Relaxed structures: InP/Zn0.25Cd0.25Mg0.5Se on InP(110)

Each layer is strained to the substrate's lattice, and an alloy is one quasirandom cell.

Bulk Zn0.25Cd0.25Mg0.5Se, strained in its (110) plane (4 Cd, 8 Mg, 16 Se and 4 Zn atoms), relaxed in r2SCAN+rVV10:
32
Lattice="8.3226 0 0 0 11.77 0 0 0 8.3887" pbc="T T T"
Mg 4.161 0.028 1.074
Zn 8.311 0.014 1.075
Se 2.079 4.558 1.116
Zn 4.179 5.884 1.084
Zn 8.309 5.882 1.085
Se 2.023 10.374 1.063
Se 6.291 10.394 1.116
Se 6.248 4.498 1.154
Se 0.005 7.367 3.034
Se 4.218 1.548 3.121
Se 8.268 1.486 3.071
Zn 6.26 2.942 3.087
Mg 2.069 2.951 3.104
Se 4.166 7.334 3.079
Mg 2.089 8.835 3.104
Mg 6.244 8.822 3.118
Se 6.192 4.332 5.12
Mg 4.161 0.024 5.192
Se 2.13 4.378 5.197
Mg 4.166 5.895 5.214
Cd 8.308 5.88 5.21
Se 2.092 10.257 5.238
Se 6.231 10.291 5.196
Mg 0 11.75 5.193
Se 4.161 1.389 7.336
Se 0 1.328 7.392
Cd 2.061 2.967 7.41
Cd 6.262 2.968 7.382
Se 4.117 7.245 7.414
Mg 2.081 8.829 7.393
Cd 6.238 8.822 7.394
Se 0.043 7.274 7.452

A superlattice of the two layers (8 Cd, 32 In, 16 Mg, 32 P, 32 Se and 8 Zn atoms), relaxed in r2SCAN:
128
Lattice="8.3226 0 0 0 11.77 0 0 0 33.4226" pbc="T T T"
P 2.085 10.257 1.012
P 2.081 4.441 1.09
P 6.245 4.448 1.056
P 6.24 10.323 1.1
In 0.005 5.87 1.177
In 4.16 5.868 1.155
In 0.026 11.71 1.159
In 4.137 11.714 1.181
In 6.244 2.99 3.141
In 2.081 8.885 3.143
P 0.004 1.517 3.153
P 4.158 1.523 3.165
In 2.08 2.993 3.172
P 0.002 7.411 3.186
P 4.16 7.408 3.17
In 6.243 8.874 3.174
In 0 0.044 5.246
In 4.161 0.044 5.247
P 6.242 4.445 5.24
In 4.163 5.922 5.249
P 2.081 10.339 5.24
P 2.08 4.453 5.257
In 8.321 5.921 5.257
P 6.241 10.341 5.256
P -0.001 1.507 7.334
P 4.16 1.51 7.329
In 2.079 2.98 7.332
In 6.242 2.98 7.327
P 4.161 7.389 7.335
P 8.321 7.392 7.335
In 2.08 8.863 7.322
In 6.241 8.864 7.331
In 4.159 0.034 9.406
In 8.322 0.035 9.421
P 2.078 4.448 9.411
P 6.241 4.444 9.414
In 4.161 5.919 9.424
In 8.32 5.919 9.417
P 2.08 10.332 9.407
P 6.24 10.335 9.409
P 4.159 1.49 11.492
P 8.322 1.489 11.516
In 2.08 2.965 11.481
In 6.239 2.966 11.493
P 4.16 7.385 11.511
P 8.32 7.396 11.493
In 2.081 8.863 11.489
In 6.237 8.863 11.484
P 2.074 4.457 13.545
In 0 0.029 13.619
In 4.156 0.043 13.596
P 6.243 4.454 13.566
In 4.158 5.924 13.611
In 8.32 5.926 13.575
P 2.081 10.317 13.587
P 6.236 10.328 13.57
In 2.075 2.917 15.555
In 6.24 2.912 15.581
In 2.068 8.755 15.596
In 6.248 8.759 15.564
P 4.155 1.495 15.671
P 8.321 1.466 15.724
P 4.165 7.32 15.747
P 8.314 7.301 15.711
Zn 8.301 0.097 17.614
Zn 4.179 5.93 17.633
Zn 8.302 5.909 17.591
Mg 4.17 0.029 17.677
Se 2.081 4.529 17.685
Se 2.007 10.386 17.722
Se 6.307 10.365 17.691
Se 6.239 4.468 17.766
Se 0.003 7.318 19.622
Se 8.267 1.462 19.701
Mg 2.072 2.916 19.688
Zn 6.256 2.909 19.716
Se 4.159 7.301 19.704
Mg 2.076 8.785 19.732
Mg 6.247 8.771 19.702
Se 4.216 1.506 19.754
Se 6.198 4.311 21.733
Se 2.137 4.345 21.777
Mg 4.171 5.854 21.823
Cd 8.319 5.855 21.811
Se 2.081 10.229 21.842
Se 6.239 10.258 21.767
Mg 4.161 11.739 21.808
Mg 8.321 11.729 21.806
Se 4.161 1.343 23.943
Se 0 1.303 23.993
Cd 2.069 2.934 23.994
Cd 6.254 2.934 23.987
Se 4.111 7.225 24.004
Mg 2.079 8.806 23.99
Cd 6.238 8.798 23.975
Se 0.047 7.252 24.05
Se 2.025 10.341 26.049
Se 2.082 4.521 26.097
Se 6.241 4.475 26.139
Zn 4.171 5.867 26.064
Zn 8.313 5.852 26.068
Se 6.292 10.361 26.097
Mg 4.16 11.761 26.074
Zn 8.313 11.757 26.063
Se 8.272 1.47 28.042
Se 0.007 7.329 28.022
Se 4.218 1.508 28.12
Mg 2.078 2.916 28.084
Zn 6.255 2.911 28.071
Se 4.161 7.308 28.061
Mg 2.082 8.799 28.083
Mg 6.246 8.777 28.088
Se 6.199 4.277 30.111
Mg 8.317 11.731 30.143
Se 2.143 4.319 30.192
Mg 4.179 5.826 30.158
Cd 8.319 5.82 30.185
Se 2.086 10.253 30.188
Se 6.242 10.258 30.157
Mg 4.173 11.74 30.18
Se 0.004 1.337 32.314
Se 4.167 1.334 32.347
Se 4.129 7.268 32.298
Mg 2.102 8.852 32.347
Cd 6.248 2.986 32.433
Se 0.041 7.325 32.372
Cd 6.227 8.913 32.448
Cd 2.085 2.98 32.473
